Relaxed structures from a DFT study of Ni at the coincidence interface of Cu(111) with β-Si3N4(0001)

They can include metastable forms and reference structures, such as a clean host or a free molecule. Learned potentials proposed many of the starting structures, and made any amorphous part.

A periodic cell (Cu59N32NiSi24), relaxed in r2SCAN with the first 23 atoms held:
116
Lattice="7.5849 0 0 -3.7924 6.5687 0 0 0 25.8632" pbc="T T T"
N 2.398 0.211 22.353
N 6.218 1.977 22.353
Si 0.215 2.674 22.405
N 0.006 4.386 22.438
N 2.779 4.402 22.353
Si -1.581 5.061 22.405
Si 1.384 5.423 22.405
Si 2.376 1.151 23.797
Si 5.415 1.488 23.797
N 1.024 2.183 23.835
N 3.799 2.197 23.798
Si 3.604 3.951 23.797
N -2.411 4.607 23.835
N 1.406 6.37 23.835
Cu 0.073 2.855 25.473
Cu -1.353 5.094 25.473
Cu 1.299 5.21 25.473
Cu 3.699 0.677 25.832
Cu 5.165 2.87 25.832
Cu 2.532 3.043 25.832
Cu 1.276 0.68 25.851
Cu 6.373 0.77 25.851
Cu 3.747 5.14 25.851
Cu 0.005 4.388 1.674
Cu 0.004 0.009 2.012
Cu -1.219 2.216 1.972
Cu 1.265 2.211 1.953
Cu 3.797 2.199 1.99
Cu -2.511 4.384 1.952
Cu 2.495 4.415 1.97
Cu -1.264 6.531 1.971
Cu 1.26 6.567 1.956
Cu 0.005 1.478 4.038
Cu 2.523 1.462 4.022
Cu 5.066 1.47 4.026
Cu -1.248 3.674 3.99
Cu 1.245 3.67 3.991
Cu 3.789 3.671 4.022
Cu -2.525 5.843 4.038
Cu 0.002 5.83 3.993
Cu 2.52 5.851 4.038
Cu 1.258 0.743 6.095
Cu 3.791 0.737 6.079
Cu 6.321 0.743 6.098
Cu -0.005 2.94 6.089
Cu 2.519 2.934 6.072
Cu 5.058 2.94 6.076
Cu -1.263 5.121 6.089
Cu 1.256 5.121 6.09
Cu 3.79 5.128 6.092
Cu 1.254 2.201 8.143
Cu 3.787 2.204 8.138
Cu 5.041 4.404 8.143
Cu -0.01 0.017 8.175
Cu 2.515 0.023 8.164
Cu 5.057 0.021 8.152
Cu 6.306 2.2 8.163
Cu -0.009 4.398 8.155
Cu 2.53 4.396 8.156
Cu -0.032 1.501 10.249
Cu 2.514 1.503 10.221
Cu 5.029 1.465 10.248
Cu -1.276 3.688 10.179
Cu 1.237 3.667 10.179
Cu 3.797 3.653 10.223
Cu -2.524 5.863 10.243
Cu 0 5.851 10.192
Cu 2.502 5.835 10.259
Cu 2.44 2.988 12.247
Ni 6.207 0.624 12.266
Cu 3.761 0.692 12.255
Cu 1.155 0.879 12.253
Cu 5.143 2.991 12.257
Cu 3.92 5.147 12.252
N 0.018 4.407 13.461
N 2.417 0.163 13.639
N 6.24 2.023 13.63
Si 0.276 2.672 13.6
N 2.712 4.388 13.649
Si -1.624 5.015 13.601
Si 1.397 5.525 13.583
N 3.794 2.195 14.981
Si 2.411 1.148 15.065
Si 5.391 1.524 15.068
N 1.024 2.185 15.107
Si 3.578 3.913 15.068
N -2.414 4.596 15.108
N 1.404 6.379 15.114
N 2.39 0.227 16.542
N 6.202 1.973 16.543
Si 0.2 2.673 16.548
N 0.004 4.388 16.513
N 2.793 4.396 16.545
Si -1.58 5.073 16.548
Si 1.393 5.415 16.547
Si 2.409 1.168 17.996
Si 5.382 1.51 17.996
N 1.006 2.182 18.006
N 3.796 2.196 17.984
Si 3.6 3.913 17.997
N -2.405 4.62 18.007
N 1.414 6.357 18.007
N 2.389 0.225 19.453
N 6.209 1.964 19.454
Si 0.204 2.672 19.466
N 0.006 4.387 19.467
N 2.795 4.402 19.455
Si -1.579 5.071 19.466
Si 1.391 5.417 19.466
Si 2.408 1.169 20.907
Si 5.383 1.506 20.907
N 1.008 2.185 20.922
N 3.798 2.197 20.929
Si 3.604 3.914 20.907
N -2.402 4.618 20.923
N 1.41 6.355 20.923

A periodic cell (Cu59N32NiSi24), relaxed in r2SCAN with the first 23 atoms held:
116
Lattice="7.5849 0 0 -3.7924 6.5687 0 0 0 25.8632" pbc="T T T"
N 2.398 0.211 22.353
N 6.218 1.977 22.353
Si 0.215 2.674 22.405
N 0.006 4.386 22.438
N 2.779 4.402 22.353
Si -1.581 5.061 22.405
Si 1.384 5.423 22.405
Si 2.376 1.151 23.797
Si 5.415 1.488 23.797
N 1.024 2.183 23.835
N 3.799 2.197 23.798
Si 3.604 3.951 23.797
N -2.411 4.607 23.835
N 1.406 6.37 23.835
Cu 0.073 2.855 25.473
Cu -1.353 5.094 25.473
Cu 1.299 5.21 25.473
Cu 3.699 0.677 25.832
Cu 5.165 2.87 25.832
Cu 2.532 3.043 25.832
Cu 1.276 0.68 25.851
Cu 6.373 0.77 25.851
Cu 3.747 5.14 25.851
Cu 0.006 4.389 1.674
Cu 0.006 0.01 2.012
Cu 5.052 0 1.955
Cu -1.217 2.217 1.972
Cu 1.266 2.212 1.952
Cu 3.799 2.2 1.99
Cu -2.51 4.386 1.952
Cu 2.497 4.416 1.97
Cu -1.263 6.534 1.972
Cu 0.007 1.481 4.038
Cu 2.523 1.466 4.024
Cu 5.069 1.473 4.024
Cu -1.246 3.678 3.989
Cu 1.246 3.673 3.988
Cu 3.791 3.674 4.022
Cu -2.522 5.848 4.039
Cu 0.004 5.834 3.993
Cu 2.522 5.855 4.037
Cu 1.256 0.747 6.101
Cu 3.793 0.742 6.077
Cu 6.324 0.748 6.098
Cu -0.003 2.945 6.088
Cu 2.518 2.942 6.073
Cu 5.059 2.944 6.074
Cu -1.261 5.126 6.088
Cu 1.257 5.125 6.088
Cu 3.791 5.134 6.093
Cu 5.062 0.024 8.147
Cu 1.256 2.211 8.147
Cu 3.786 2.214 8.127
Cu -2.538 4.41 8.14
Cu 2.518 0.032 8.161
Cu 7.569 0.02 8.191
Cu -1.274 2.209 8.161
Cu -0.005 4.403 8.152
Cu 2.534 4.408 8.161
Cu -0.022 1.511 10.248
Cu 2.527 1.512 10.218
Cu 5.029 1.476 10.22
Cu -1.268 3.697 10.181
Cu 1.253 3.695 10.183
Cu 3.798 3.67 10.217
Cu -2.522 5.87 10.234
Cu 0.015 5.856 10.178
Ni 2.508 5.857 10.233
Cu 3.784 0.647 12.247
Cu 6.236 0.602 12.23
Cu 1.185 0.874 12.241
Cu 2.443 2.982 12.245
Cu 5.14 2.979 12.248
Cu 3.938 5.122 12.229
N 0.001 4.386 13.483
N 2.426 0.154 13.64
N 6.245 2.028 13.638
Si 0.278 2.659 13.605
N 2.711 4.395 13.644
Si -1.637 5.008 13.602
Si 1.362 5.485 13.602
N 3.796 2.194 14.978
Si 2.417 1.143 15.065
Si 5.396 1.526 15.065
N 1.03 2.178 15.111
Si 3.574 3.913 15.067
N -2.422 4.598 15.112
N 1.401 6.376 15.108
N 2.396 0.224 16.544
N 6.204 1.968 16.543
Si 0.202 2.669 16.549
N 0.003 4.385 16.513
N 2.789 4.393 16.545
Si -1.581 5.071 16.549
Si 1.39 5.414 16.548
Si 2.41 1.166 17.996
Si 5.382 1.509 17.996
N 1.007 2.18 18.007
N 3.797 2.196 17.983
Si 3.599 3.911 17.997
N -2.407 4.62 18.008
N 1.413 6.356 18.006
N 2.39 0.224 19.454
N 6.209 1.962 19.454
Si 0.205 2.67 19.467
N 0.005 4.385 19.466
N 2.794 4.401 19.455
Si -1.58 5.07 19.467
Si 1.39 5.416 19.466
Si 2.408 1.169 20.907
Si 5.383 1.506 20.907
N 1.008 2.185 20.922
N 3.798 2.196 20.928
Si 3.603 3.914 20.907
N -2.402 4.617 20.923
N 1.41 6.355 20.922

A periodic cell (Cu59N32NiSi24), relaxed in r2SCAN with the first 23 atoms held:
116
Lattice="7.5849 0 0 -3.7924 6.5687 0 0 0 25.8632" pbc="T T T"
N 2.398 0.211 22.353
N 6.218 1.977 22.353
Si 0.215 2.674 22.405
N 0.006 4.386 22.438
N 2.779 4.402 22.353
Si -1.581 5.061 22.405
Si 1.384 5.423 22.405
Si 2.376 1.151 23.797
Si 5.415 1.488 23.797
N 1.024 2.183 23.835
N 3.799 2.197 23.798
Si 3.604 3.951 23.797
N -2.411 4.607 23.835
N 1.406 6.37 23.835
Cu 0.073 2.855 25.473
Cu -1.353 5.094 25.473
Cu 1.299 5.21 25.473
Cu 3.699 0.677 25.832
Cu 5.165 2.87 25.832
Cu 2.532 3.043 25.832
Cu 1.276 0.68 25.851
Cu 6.373 0.77 25.851
Cu 3.747 5.14 25.851
Cu 0.004 4.389 1.674
Cu 0.004 0.011 2.013
Cu 5.051 0 1.954
Cu -1.219 2.217 1.972
Cu 1.264 2.213 1.952
Cu 3.797 2.2 1.989
Cu -2.512 4.385 1.953
Cu 2.495 4.416 1.97
Cu -1.265 6.532 1.971
Cu 0.004 1.482 4.038
Cu 2.521 1.466 4.022
Cu 5.066 1.474 4.024
Cu -1.251 3.676 3.992
Cu 1.243 3.673 3.987
Cu 3.787 3.673 4.023
Cu -2.526 5.846 4.038
Cu 0.001 5.833 3.992
Cu 2.518 5.855 4.036
Cu 1.253 0.749 6.094
Cu 3.788 0.742 6.074
Cu 6.318 0.749 6.096
Cu -0.006 2.945 6.091
Cu 2.513 2.941 6.075
Cu 5.052 2.943 6.081
Cu -1.266 5.127 6.089
Cu 1.253 5.124 6.086
Cu 3.786 5.133 6.092
Cu 5.053 0.026 8.14
Cu 3.772 2.207 8.14
Cu -2.546 4.412 8.145
Cu -0.013 0.024 8.174
Cu 2.508 0.038 8.162
Cu 1.253 2.204 8.15
Cu 6.304 2.207 8.163
Cu -0.011 4.404 8.154
Cu 2.526 4.405 8.157
Cu -0.013 1.514 10.244
Ni 2.522 1.528 10.208
Cu 5.013 1.483 10.219
Cu -1.272 3.698 10.182
Cu 1.242 3.672 10.176
Cu 3.799 3.66 10.214
Cu 2.503 5.845 10.241
Cu -2.512 5.886 10.244
Cu -0.012 5.87 10.169
Cu 6.233 0.616 12.24
Cu 3.767 0.66 12.227
Cu 1.194 0.884 12.238
Cu 2.457 2.982 12.227
Cu 3.94 5.126 12.242
Cu 5.137 2.983 12.251
N 0.008 4.39 13.474
N 2.426 0.155 13.641
N 6.245 2.042 13.644
Si 0.279 2.663 13.609
N 2.71 4.388 13.643
Si -1.631 5.008 13.603
Si 1.369 5.491 13.6
N 3.797 2.193 14.98
Si 2.419 1.143 15.065
Si 5.397 1.528 15.067
N 1.032 2.18 15.111
Si 3.576 3.911 15.066
N -2.42 4.598 15.111
N 1.406 6.377 15.109
N 2.396 0.224 16.544
N 6.206 1.968 16.544
Si 0.204 2.67 16.55
N 0.005 4.386 16.511
N 2.791 4.393 16.544
Si -1.581 5.071 16.549
Si 1.393 5.415 16.548
Si 2.411 1.166 17.997
Si 5.383 1.509 17.997
N 1.008 2.181 18.007
N 3.798 2.195 17.983
Si 3.6 3.911 17.997
N -2.405 4.62 18.007
N 1.414 6.356 18.006
N 2.39 0.224 19.454
N 6.21 1.962 19.454
Si 0.205 2.671 19.467
N 0.006 4.386 19.466
N 2.795 4.401 19.454
Si -1.579 5.07 19.467
Si 1.391 5.416 19.466
Si 2.408 1.169 20.907
Si 5.383 1.506 20.907
N 1.009 2.185 20.922
N 3.798 2.196 20.928
Si 3.604 3.914 20.907
N -2.402 4.617 20.923
N 1.41 6.355 20.922

A periodic cell (Cu59N32NiSi24), relaxed in r2SCAN with the first 23 atoms held:
116
Lattice="7.5849 0 0 -3.7924 6.5687 0 0 0 25.8632" pbc="T T T"
N 2.398 0.211 22.353
N 6.218 1.977 22.353
Si 0.215 2.674 22.405
N 0.006 4.386 22.438
N 2.779 4.402 22.353
Si -1.581 5.061 22.405
Si 1.384 5.423 22.405
Si 2.376 1.151 23.797
Si 5.415 1.488 23.797
N 1.024 2.183 23.835
N 3.799 2.197 23.798
Si 3.604 3.951 23.797
N -2.411 4.607 23.835
N 1.406 6.37 23.835
Cu 0.073 2.855 25.473
Cu -1.353 5.094 25.473
Cu 1.299 5.21 25.473
Cu 3.699 0.677 25.832
Cu 5.165 2.87 25.832
Cu 2.532 3.043 25.832
Cu 1.276 0.68 25.851
Cu 6.373 0.77 25.851
Cu 3.747 5.14 25.851
Cu 0.002 4.382 1.675
Cu 0.002 0.004 2.014
Cu -1.223 2.21 1.976
Cu 1.262 2.205 1.955
Cu 3.793 2.193 1.99
Cu -2.515 4.378 1.957
Cu 2.493 4.409 1.972
Cu -1.268 6.525 1.971
Cu 1.256 6.561 1.955
Cu -0.001 1.469 4.043
Cu 2.516 1.452 4.026
Cu 5.059 1.46 4.028
Cu -1.255 3.663 3.996
Cu 1.239 3.66 3.992
Cu 3.782 3.66 4.025
Cu -2.53 5.834 4.045
Cu -0.004 5.82 3.995
Cu 2.513 5.841 4.04
Cu 1.247 0.732 6.103
Cu 3.78 0.722 6.079
Cu 6.31 0.729 6.098
Cu -0.013 2.928 6.098
Cu 2.507 2.923 6.077
Cu 5.047 2.925 6.082
Cu -1.271 5.104 6.096
Cu 1.246 5.105 6.095
Cu 3.778 5.112 6.098
Cu 5.041 0.001 8.15
Cu 3.767 2.187 8.137
Cu 2.5 0.004 8.163
Cu 7.56 -0.001 8.174
Cu 1.242 2.19 8.158
Cu 6.295 2.182 8.167
Cu -0.017 4.377 8.177
Cu 2.512 4.377 8.173
Cu 5.028 4.382 8.154
Cu 2.497 1.477 10.229
Cu 5.008 1.455 10.223
Cu 1.229 3.649 10.239
Cu 3.773 3.619 10.24
Cu -1.29 3.663 10.2
Cu -2.545 5.831 10.238
Cu -0.02 5.835 10.195
Cu 2.489 5.819 10.247
Cu -0.03 1.483 10.252
Cu 6.229 0.602 12.241
Cu 1.172 0.801 12.242
Cu 3.911 5.073 12.245
Cu 3.763 0.697 12.258
Ni 2.364 2.944 12.278
Cu 5.114 2.948 12.275
N -0.01 4.418 13.482
N 6.298 2.041 13.632
Si 0.334 2.705 13.596
N 2.676 4.346 13.628
Si -1.645 5.025 13.604
Si 1.361 5.497 13.594
N 2.425 0.168 13.651
N 3.822 2.192 14.974
Si 2.429 1.157 15.069
Si 5.43 1.533 15.054
N 1.051 2.201 15.117
Si 3.572 3.905 15.062
N -2.434 4.613 15.109
N 1.43 6.382 15.102
N 2.402 0.232 16.544
N 6.218 1.974 16.543
Si 0.213 2.68 16.549
N 0.005 4.396 16.507
N 2.789 4.39 16.541
Si -1.582 5.08 16.545
Si 1.397 5.42 16.543
Si 2.415 1.172 17.997
Si 5.389 1.514 17.992
N 1.014 2.189 18.009
N 3.804 2.199 17.981
Si 3.602 3.915 17.994
N -2.405 4.626 18.005
N 1.421 6.36 18.003
N 2.392 0.228 19.454
N 6.212 1.965 19.453
Si 0.208 2.675 19.467
N 0.007 4.389 19.465
N 2.796 4.403 19.453
Si -1.578 5.074 19.465
Si 1.393 5.419 19.464
Si 2.409 1.171 20.907
Si 5.384 1.507 20.905
N 1.01 2.187 20.923
N 3.799 2.198 20.928
Si 3.605 3.916 20.906
N -2.401 4.62 20.921
N 1.412 6.356 20.922

A periodic cell (Cu59N32NiSi24), relaxed in r2SCAN with the first 23 atoms held:
116
Lattice="7.5849 0 0 -3.7924 6.5687 0 0 0 25.8632" pbc="T T T"
N 2.398 0.211 22.353
N 6.218 1.977 22.353
Si 0.215 2.674 22.405
N 0.006 4.386 22.438
N 2.779 4.402 22.353
Si -1.581 5.061 22.405
Si 1.384 5.423 22.405
Si 2.376 1.151 23.797
Si 5.415 1.488 23.797
N 1.024 2.183 23.835
N 3.799 2.197 23.798
Si 3.604 3.951 23.797
N -2.411 4.607 23.835
N 1.406 6.37 23.835
Cu 0.073 2.855 25.473
Cu -1.353 5.094 25.473
Cu 1.299 5.21 25.473
Cu 3.699 0.677 25.832
Cu 5.165 2.87 25.832
Cu 2.532 3.043 25.832
Cu 1.276 0.68 25.851
Cu 6.373 0.77 25.851
Cu 3.747 5.14 25.851
Cu 0.009 4.382 1.673
Cu 0.008 0.004 2.011
Cu -1.214 2.21 1.973
Cu 1.27 2.204 1.953
Cu 3.801 2.192 1.988
Cu -2.506 4.378 1.952
Cu 2.502 4.408 1.971
Cu -1.261 6.524 1.969
Cu 1.263 6.56 1.952
Cu 0.012 1.466 4.038
Cu 2.53 1.45 4.022
Cu 5.074 1.458 4.023
Cu -1.242 3.664 3.99
Cu 1.252 3.659 3.986
Cu 3.797 3.659 4.022
Cu -2.518 5.833 4.038
Cu 0.009 5.819 3.988
Cu 2.528 5.841 4.036
Cu 1.266 0.729 6.098
Cu 3.8 0.72 6.075
Cu 6.331 0.727 6.096
Cu 0.005 2.925 6.083
Cu 2.526 2.922 6.068
Cu 5.067 2.925 6.073
Cu -1.254 5.107 6.087
Cu 1.265 5.106 6.082
Cu 3.798 5.111 6.096
Cu 1.267 2.184 8.141
Cu 3.796 2.187 8.124
Cu -2.526 4.382 8.146
Cu 0.007 4.377 8.144
Cu 1.276 6.567 8.145
Cu 2.528 0.004 8.163
Cu 6.32 2.179 8.155
Cu 2.537 4.376 8.162
Cu -3.789 6.564 8.179
Ni 1.255 3.628 10.131
Cu 5.035 1.45 10.215
Cu -0.005 1.484 10.242
Cu 2.532 1.486 10.214
Cu 3.807 3.632 10.219
Cu -1.239 3.657 10.179
Cu 0.023 5.809 10.182
Cu -2.498 5.835 10.251
Cu 2.513 5.8 10.254
Cu 3.787 0.643 12.241
Cu 6.245 0.609 12.242
Cu 1.187 0.874 12.243
Cu 2.409 3.007 12.221
Cu 5.144 2.974 12.243
Cu 3.944 5.116 12.247
N -0.003 4.398 13.486
N 2.427 0.167 13.641
N 6.246 2.042 13.643
Si 0.278 2.672 13.606
N 2.703 4.402 13.645
Si -1.638 5.02 13.604
Si 1.357 5.498 13.608
N 3.796 2.203 14.979
Si 2.418 1.154 15.066
Si 5.395 1.536 15.068
N 1.03 2.189 15.111
Si 3.571 3.921 15.067
N -2.425 4.609 15.112
N 1.401 6.386 15.114
N 2.395 0.231 16.543
N 6.204 1.975 16.546
N 0.002 4.393 16.514
N 2.787 4.4 16.546
Si -1.583 5.078 16.549
Si 0.202 2.677 16.55
Si 1.389 5.422 16.551
Si 2.41 1.171 17.997
Si 5.382 1.515 17.998
N 1.007 2.186 18.008
N 3.797 2.201 17.983
Si 3.598 3.917 17.997
N -2.408 4.625 18.007
N 1.412 6.361 18.009
N 2.389 0.228 19.454
N 6.209 1.966 19.455
Si 0.204 2.674 19.468
N 0.005 4.389 19.467
N 2.793 4.404 19.455
Si -1.58 5.073 19.467
Si 1.39 5.419 19.468
Si 2.408 1.171 20.907
Si 5.382 1.508 20.908
N 1.009 2.186 20.922
N 3.798 2.198 20.929
Si 3.604 3.915 20.907
N -2.402 4.619 20.922
N 1.41 6.357 20.924

A periodic cell (Cu60N32NiSi24), relaxed in r2SCAN with the first 23 atoms held:
117
Lattice="7.5849 0 0 -3.7924 6.5687 0 0 0 25.8632" pbc="T T T"
N 2.398 0.211 22.353
N 6.218 1.977 22.353
Si 0.215 2.674 22.405
N 0.006 4.386 22.438
N 2.779 4.402 22.353
Si -1.581 5.061 22.405
Si 1.384 5.423 22.405
Si 2.376 1.151 23.797
Si 5.415 1.488 23.797
N 1.024 2.183 23.835
N 3.799 2.197 23.798
Si 3.604 3.951 23.797
N -2.411 4.607 23.835
N 1.406 6.37 23.835
Cu 0.073 2.855 25.473
Cu -1.353 5.094 25.473
Cu 1.299 5.21 25.473
Cu 3.699 0.677 25.832
Cu 5.165 2.87 25.832
Cu 2.532 3.043 25.832
Cu 1.276 0.68 25.851
Cu 6.373 0.77 25.851
Cu 3.747 5.14 25.851
Cu 0.028 4.39 1.662
Cu 5.071 0.001 1.933
Cu 1.289 2.212 1.938
Cu -2.486 4.388 1.925
Cu 2.516 4.418 1.95
Cu 0.025 0.011 1.994
Cu -1.19 2.221 1.95
Cu 3.821 2.199 1.97
Cu -1.242 6.532 1.95
Cu -1.204 3.684 3.949
Cu 0.047 1.481 4.005
Cu 2.567 1.467 3.991
Cu 5.11 1.476 3.993
Cu 1.286 3.678 3.951
Cu 3.833 3.676 3.974
Cu 0.044 5.839 3.957
Cu -2.477 5.851 3.989
Cu 2.558 5.861 3.994
Cu 1.324 0.741 6.044
Cu 3.853 0.749 6.05
Cu 0.055 2.947 6.025
Cu 2.581 2.947 6.008
Cu 5.115 2.952 6.016
Cu -1.199 5.14 6.032
Cu 1.317 5.14 6.025
Cu 3.86 5.151 6.005
Cu 6.38 0.746 6.052
Cu 1.337 2.188 8.04
Cu -2.47 4.437 8.044
Cu 0.076 4.416 8.05
Cu 2.649 4.443 8.016
Cu 0.079 0.041 8.133
Cu 2.605 0.028 8.147
Cu 5.128 0.026 8.125
Cu -1.215 2.196 8.074
Cu 3.856 2.228 8.085
Cu 1.478 3.691 9.915
Cu -1.235 3.705 9.995
Cu 3.914 3.703 10.139
Cu 2.615 1.508 10.184
Cu 5.081 1.484 10.192
Cu 0.047 1.567 10.189
Cu 0.102 5.791 10.209
Cu -2.431 5.9 10.233
Cu 2.619 5.891 10.198
Ni 0.245 3.539 11.78
Cu 3.805 0.672 12.246
Cu 6.259 0.66 12.242
Cu 1.213 0.991 12.223
Cu 2.638 3.057 12.17
Cu 5.25 3.054 12.185
Cu 3.97 5.187 12.232
N -0.019 4.415 13.544
N 2.402 0.215 13.641
Si -1.679 5.069 13.613
Si 1.373 5.533 13.621
N 6.171 2.029 13.717
Si 0.177 2.637 13.743
N 2.722 4.448 13.653
N 3.756 2.225 15.034
Si 2.402 1.161 15.092
Si 5.334 1.537 15.126
Si 3.558 3.946 15.08
N -2.436 4.629 15.126
N 1.36 6.389 15.147
N 1.007 2.181 15.165
N -0.017 4.388 16.536
N 2.383 0.232 16.562
N 6.178 1.978 16.582
Si 0.174 2.676 16.599
N 2.772 4.414 16.562
Si -1.599 5.082 16.566
Si 1.368 5.421 16.575
Si 2.399 1.17 18.015
Si 5.361 1.515 18.029
N 0.995 2.182 18.033
N 3.779 2.204 18.006
Si 3.583 3.92 18.009
N -2.422 4.625 18.02
N 1.39 6.363 18.03
N 2.382 0.224 19.464
N 6.2 1.967 19.473
Si 0.194 2.674 19.488
N -0.006 4.386 19.478
N 2.782 4.406 19.466
Si -1.59 5.072 19.476
Si 1.378 5.418 19.482
Si 2.405 1.17 20.914
Si 5.374 1.507 20.92
N 1.007 2.185 20.929
N 3.792 2.198 20.934
Si 3.599 3.914 20.912
N -2.408 4.617 20.928
N 1.401 6.358 20.931

A slab (Cu59N32NiSi24), relaxed in r2SCAN with the first 23 atoms held:
116
Lattice="7.5849 0 0 -3.7924 6.5687 0 0 0 37.65" pbc="T T F"
N 2.398 0.211 15.464
N 6.218 1.977 15.464
Si 0.215 2.674 15.516
N 0.006 4.386 15.549
N 2.779 4.402 15.464
Si -1.581 5.061 15.516
Si 1.384 5.423 15.516
Si 2.376 1.151 16.909
Si 5.415 1.488 16.909
N 1.024 2.183 16.947
N 3.798 2.197 16.91
Si 3.604 3.951 16.909
N -2.411 4.607 16.947
N 1.406 6.37 16.947
Cu 0.073 2.856 18.585
Cu -1.353 5.094 18.585
Cu 1.298 5.21 18.585
Cu 3.698 0.677 18.944
Cu 5.165 2.87 18.944
Cu 2.532 3.043 18.944
Cu 1.276 0.68 18.962
Cu 6.373 0.77 18.962
Cu 3.747 5.14 18.962
N 0.006 4.386 6.497
N 2.367 0.26 6.712
N 6.191 1.925 6.712
N 2.837 4.405 6.713
Si -0.025 2.71 6.967
Si 1.473 5.198 6.967
Si -1.43 5.251 6.967
Si 2.403 1.184 8.116
Si 5.373 1.495 8.116
Si 3.619 3.911 8.116
N 3.798 2.197 8.156
N 1.031 2.269 8.218
N -2.34 4.557 8.218
N 1.327 6.332 8.218
N 2.35 0.248 9.64
N 6.21 1.916 9.641
N 0.006 4.386 9.645
N 2.835 4.425 9.641
Si 0.184 2.659 9.695
Si -1.579 5.095 9.695
Si 1.413 5.404 9.695
Si 2.412 1.17 11.101
Si 5.38 1.509 11.101
N 1.013 2.193 11.132
N 3.798 2.197 11.111
Si 3.603 3.911 11.101
N -2.397 4.611 11.132
N 1.402 6.355 11.132
N 2.387 0.226 12.563
N 6.211 1.96 12.563
Si 0.203 2.672 12.588
N 0.006 4.386 12.589
N 2.797 4.404 12.563
Si -1.577 5.072 12.588
Si 1.392 5.414 12.588
Si 2.409 1.169 14.017
Si 5.383 1.508 14.017
N 1.01 2.185 14.038
N 3.798 2.196 14.043
Si 3.603 3.913 14.017
N -2.403 4.617 14.038
N 1.41 6.357 14.038
Cu 0.004 4.386 20.653
Cu -1.216 2.214 20.941
Cu 1.265 2.21 20.926
Cu -2.513 4.382 20.927
Cu 2.493 4.415 20.94
Cu -1.267 6.526 20.94
Cu 1.257 6.566 20.928
Cu 0.004 0.008 20.982
Cu 3.796 2.196 20.958
Cu 0.001 1.476 23.007
Cu 2.521 1.458 22.986
Cu 5.065 1.47 22.989
Cu -1.253 3.667 22.962
Cu 1.242 3.668 22.956
Cu 3.781 3.667 22.987
Cu -2.529 5.841 23.008
Cu -0.003 5.829 22.96
Cu 2.519 5.848 23.005
Cu 3.789 0.735 25.036
Cu 2.513 2.929 25.035
Cu 5.049 2.935 25.039
Cu 1.25 5.119 25.048
Cu 1.252 0.74 25.062
Cu 6.316 0.737 25.061
Cu -0.004 2.934 25.053
Cu -1.267 5.115 25.054
Cu 3.788 5.123 25.061
Cu 2.516 0.017 27.108
Cu 5.044 0.01 27.108
Cu 7.57 0.011 27.137
Cu 1.257 2.199 27.117
Cu 3.772 2.196 27.099
Cu 6.309 2.204 27.099
Cu -0.011 4.39 27.123
Cu 2.514 4.392 27.098
Cu 5.046 4.393 27.11
Ni 2.493 1.459 29.139
Cu 5.05 1.466 29.13
Cu 3.774 3.672 29.13
Cu -0.01 1.509 29.177
Cu -1.264 3.672 29.181
Cu 1.238 3.662 29.178
Cu -2.511 5.843 29.175
Cu -0.022 5.84 29.175
Cu 2.48 5.83 29.182
Cu 1.253 0.747 31.114
Cu 6.31 0.741 31.127
Cu 3.777 0.787 31.102
Cu 2.557 2.904 31.102
Cu 5.012 2.912 31.118
Cu 3.785 5.124 31.125
